Relaxed structures from a DFT study of rock-salt MgO with 2 Be for Mg in 16 formula units; one quasi-random cell, (111) film at 0% biaxial strain

They can include metastable forms, forms that only their symmetry keeps from distorting, and reference structures, such as a clean host or a free molecule. Many lattices were held, and may come from another functional. Learned potentials proposed many of the starting structures, and made any amorphous part.

A crystal, started in the rock salt structure (2 Be, 14 Mg and 16 O atoms), loosely relaxed in PBEsol while clamped as a (111) film:
32
Lattice="4.1918 4.114 4.2163 4.1917 4.1873 -4.1863 -4.2015 4.2236 -4.2246" pbc="T T T"
Mg -0.085 6.364 -6.361
O 2.082 8.34 -4.407
O -2.083 4.347 -4.277
O -0.186 6.248 -4.2
Mg 2.071 6.251 -4.203
O 4.116 6.276 -4.228
Be -1.79 5.858 -3.808
O -2.085 6.294 -2.286
Mg 4.209 6.214 -2.18
O 2.041 6.308 -2.158
Mg 2.086 8.411 -2.153
O -2.108 2.278 -2.123
Mg 2.074 4.143 -2.093
O -0.158 4.16 -2.112
O 4.1 4.173 -2.126
Mg -0.006 6.302 -2.102
O 4.183 8.369 -2.148
Be -1.776 3.849 -1.796
Mg 4.113 4.164 -0.079
Mg 6.279 6.227 -0.1
O -0.014 6.295 -0.067
O 4.18 6.257 -0.069
Mg 4.19 8.281 -0.061
O 6.235 8.332 -0.068
Mg 0.018 0.053 0.005
Mg 0.071 4.138 -0.008
O 2.071 4.304 -0.033
Mg 2.084 6.331 -0.033
O 6.265 6.212 1.93
Mg 2.094 4.163 2.003
O 4.187 4.153 2.047
Mg 4.265 6.186 2.11

A crystal, started in the rock salt structure (BeMg7O8), relaxed in PBEsol while clamped as a (111) film:
{"group": "Cm", "cell": {"a": 8.398, "b": 11.777, "c": 7.275, "beta": 125.16}, "sites": [["Be", "2a", 0.344, 0, 0.8556], ["Be", "2a", 0.4979, 0, 0.3291], ["Mg", "2a", 0.0069, 0, 0.257], ["Mg", "2a", 0.2549, 0.5, 0.7541], ["Mg", "4b", 0.1252, 0.1226, 0.9891], ["Mg", "4b", 0.1332, 0.3742, 0.0054], ["Mg", "4b", 0.2459, 0.2471, 0.7382], ["Mg", "4b", 0.3654, 0.1282, 0.4998], ["Mg", "4b", 0.3819, 0.3802, 0.495], ["Mg", "4b", 0.496, 0.2444, 0.2375], ["O", "2a", 0.26, 0.5, 0.2461], ["O", "2a", 0.2688, 0, 0.2545], ["O", "2a", 0.4843, 0, 0.7578], ["O", "2a", 0.4928, 0.5, 0.747], ["O", "4b", 0.1089, 0.3868, 0.4812], ["O", "4b", 0.1177, 0.1342, 0.4794], ["O", "4b", 0.2467, 0.249, 0.2399], ["O", "4b", 0.3704, 0.118, 0.9812], ["O", "4b", 0.3723, 0.3732, 0.9889], ["O", "4b", 0.4983, 0.251, 0.742]]}

A crystal, started in the rock salt structure (BeMg7O8), relaxed in r2SCAN+rVV10 while clamped as a (111) film:
{"group": "Cm", "cell": {"a": 8.358, "b": 11.714, "c": 7.24, "beta": 125.17}, "sites": [["Be", "2a", 0.3462, 0, 0.8579], ["Be", "2a", 0.498, 0, 0.3325], ["Mg", "2a", 0.0069, 0, 0.2568], ["Mg", "2a", 0.255, 0.5, 0.7548], ["Mg", "4b", 0.1249, 0.1227, 0.9886], ["Mg", "4b", 0.1334, 0.3739, 0.0051], ["Mg", "4b", 0.2456, 0.2472, 0.7378], ["Mg", "4b", 0.3649, 0.1284, 0.4997], ["Mg", "4b", 0.3818, 0.3803, 0.4947], ["Mg", "4b", 0.4958, 0.2444, 0.2371], ["O", "2a", 0.2601, 0.5, 0.2456], ["O", "2a", 0.2683, 0, 0.2546], ["O", "2a", 0.4854, 0, 0.7578], ["O", "2a", 0.4919, 0.5, 0.7466], ["O", "4b", 0.1089, 0.3866, 0.4817], ["O", "4b", 0.1174, 0.1343, 0.479], ["O", "4b", 0.2466, 0.249, 0.2398], ["O", "4b", 0.3702, 0.1183, 0.9804], ["O", "4b", 0.3724, 0.3731, 0.9889], ["O", "4b", 0.4981, 0.2511, 0.7417]]}

A crystal, started in the rock salt structure (BeMg7O8), relaxed in LDA while clamped as a (111) film:
{"group": "Cm", "cell": {"a": 8.287, "b": 11.642, "c": 7.184, "beta": 125.12}, "sites": [["Be", "2a", 0.3399, 0, 0.8513], ["Be", "2a", 0.4991, 0, 0.3255], ["Mg", "2a", 0.0067, 0, 0.2567], ["Mg", "2a", 0.2542, 0.5, 0.7537], ["Mg", "4b", 0.1255, 0.1227, 0.9898], ["Mg", "4b", 0.1323, 0.3743, 0.005], ["Mg", "4b", 0.2459, 0.2473, 0.7384], ["Mg", "4b", 0.366, 0.1277, 0.4996], ["Mg", "4b", 0.3814, 0.3799, 0.4953], ["Mg", "4b", 0.496, 0.2446, 0.2378], ["O", "2a", 0.2582, 0.5, 0.2462], ["O", "2a", 0.2689, 0, 0.254], ["O", "2a", 0.4845, 0, 0.7567], ["O", "2a", 0.4939, 0.5, 0.7473], ["O", "4b", 0.11, 0.3864, 0.4815], ["O", "4b", 0.118, 0.1336, 0.4804], ["O", "4b", 0.247, 0.249, 0.2406], ["O", "4b", 0.3705, 0.118, 0.9818], ["O", "4b", 0.3726, 0.3734, 0.9896], ["O", "4b", 0.4985, 0.2508, 0.7426]]}
